Relaxed surfaces of SeTe3Ge15P8 (Pm-3n)

Miller indices refer to the conventional cell with roughly a = 10.3 Å. A slab's termination, or an adsorbate's site, needn't be the most stable one. Unless it was free, the lattice is the bulk crystal's, which may come from another functional.

A (221) slab (90 Ge, 48 P, 6 Se and 18 Te atoms), relaxed in r2SCAN+rVV10 with the first 66 atoms held:
162
Lattice="14.5601 0 0 7.2801 21.8402 0 0 0 24.4282" pbc="T T F"
P 7.28 15.464 10.344
Ge 20.98 21.007 10.34
Ge 6.42 4.593 10.434
P 7.28 9.992 10.379
Se 14.56 2.427 10.58
Te 12.74 7.887 10.58
Ge 16.38 7.887 10.58
Ge 9.51 9.17 10.599
Ge 12.33 17.524 10.562
Te 9.1 18.807 10.58
Ge 20.02 18.807 10.58
Ge 8.14 0.26 10.726
Ge 15.42 5.687 10.821
P 14.56 11.23 10.817
P 14.56 16.702 10.782
Ge 4.19 7.737 11.004
Ge 15.931 13.163 11.099
P 2.712 4.234 11.22
P 11.849 4.234 11.22
Ge 10.92 15.773 11.438
Te 18.2 15.773 11.438
Ge 12.33 19.816 11.372
Ge 12.33 11.731 11.504
P 4.569 5.472 11.657
P 9.992 5.472 11.657
Ge 15.931 18.384 11.778
Ge 11.47 1.97 11.873
Ge 8.14 4.02 12.056
P 14.56 14.845 12.095
P 14.56 20.317 12.06
Ge 15.42 9.446 12.15
Ge 2.23 0.537 12.278
Te 5.46 1.82 12.296
Ge 9.1 1.82 12.296
Se 7.28 7.28 12.296
Ge 5.46 12.74 12.296
Te 9.1 12.74 12.296
Ge 12.33 14.023 12.315
Ge 13.7 5.114 12.442
Ge 6.42 10.54 12.537
P 7.28 16.083 12.533
P 7.28 21.555 12.498
Ge 17.65 12.59 12.72
Ge 20.47 18.017 12.815
P 4.569 9.088 12.935
P 9.992 9.088 12.935
Ge 2.23 2.83 13.088
Ge 9.51 16.584 13.22
Ge 10.92 20.627 13.154
Te 18.2 20.627 13.154
P 11.849 10.326 13.373
P 17.272 10.326 13.373
Ge 13.19 1.397 13.494
Ge 10.37 6.823 13.588
P 14.56 3.331 13.776
Ge 13.7 8.873 13.772
P 7.28 19.698 13.811
Ge 6.42 14.3 13.866
Ge 5.05 5.39 13.994
Ge 12.74 6.673 14.012
Te 16.38 6.673 14.012
Se 14.56 12.133 14.012
Te 12.74 17.593 14.012
Ge 16.38 17.593 14.012
Ge 9.51 18.877 14.031
Ge 8.14 9.967 14.158
Te 11.273 0.533 6.162
Ge 9.163 20.143 6.68
Te 7.027 10.979 6.867
P 14.639 1.475 7.175
P 14.643 6.632 7.236
Ge 16.933 20.566 7.231
Ge 4.725 9.522 7.338
Ge 14.856 12.504 7.251
Se 13.812 20.791 7.252
Ge 10.486 5.729 7.612
Se 7.513 14.717 7.573
P 10.228 16.444 7.598
P 19.11 16.624 7.553
Ge 11.548 19.933 7.729
Ge 12.495 7.339 7.852
P 17.44 18.027 7.947
Ge 12.478 1.859 8.035
Te 3.688 5.998 8.018
Ge 16.432 8.101 8.06
Ge 8.642 18.146 8.107
Ge 14.379 16.332 8.238
P 12.058 17.591 8.25
Ge 6.341 3.183 8.284
Ge 1.076 3.058 8.528
Ge 12.701 9.678 8.462
Ge 8.217 21.55 8.594
P 14.445 5.065 8.72
P 14.821 10.567 8.729
Te 13.094 13.998 8.681
Te 9.032 3.021 8.837
Ge 12.142 4.282 8.826
Ge 16.785 13.166 8.761
Ge 6.458 17.162 8.866
Ge 6.335 0.701 8.985
Ge 3.493 3.418 9.027
P 7.189 6.336 8.95
Ge 18.559 14.883 9.026
P 7.344 11.832 9.117
Ge 5.87 8.274 9.262
Te 3.766 11.084 9.415
Ge 9.425 15.147 9.363
P 17.317 21.199 9.544
Ge 9.397 6.756 9.673
Ge 10.973 10.904 9.654
Ge 9.423 12.745 9.706
P 11.688 21.281 9.667
Ge 5.875 13.538 9.944
P 11.845 0.609 9.967
P 2.656 0.718 9.973
Ge 17.673 18.888 10.091
P 7.241 4.523 14.212
Ge 15.349 15.428 14.244
P 14.622 20.954 14.218
Ge 8.135 6.677 14.45
P 17.314 14.057 14.544
Ge 18.759 17.324 14.549
Ge 9.02 1.871 14.741
P 11.854 14.093 14.685
Ge 5.24 1.873 14.894
Ge 5.039 7.821 14.944
Te 10.838 3.71 15.012
Ge 12.383 21.191 15.036
P 9.992 15.259 15.115
Ge 3.415 3.568 15.17
Ge 11.188 11.684 15.27
P 19.128 15.082 15.29
Ge 20.129 20.385 15.294
Ge 17.582 21.795 15.49
Ge 15.389 19.128 15.567
P 7.207 2.932 15.749
P 7.238 8.338 15.706
Ge 16.88 9.996 15.71
Ge 12.569 0.972 15.84
P 14.26 4.053 15.892
P 14.578 9.227 15.928
Te 5.295 11.283 15.872
Ge 16.255 12.418 15.877
Ge 7.977 14.061 15.891
Te 1.805 1.223 16.097
Ge 13.679 15.011 16.088
Ge 13.486 11.419 16.173
Ge 16.081 5.597 16.329
Ge 12.8 6.003 16.387
Te 10.841 8.818 16.39
Ge 9.064 10.88 16.376
Se 7.468 16.457 16.403
P 9.816 19.041 16.362
Ge 13.37 17.897 16.484
P 19.055 18.697 16.492
P 11.8 19.765 16.895
P 17.197 19.952 16.898
Ge 4.23 9.112 16.994
Ge 9.819 16.725 17.137
P 14.516 7.455 17.273
Ge 14.251 2.156 17.409
P 14.607 13.102 17.412
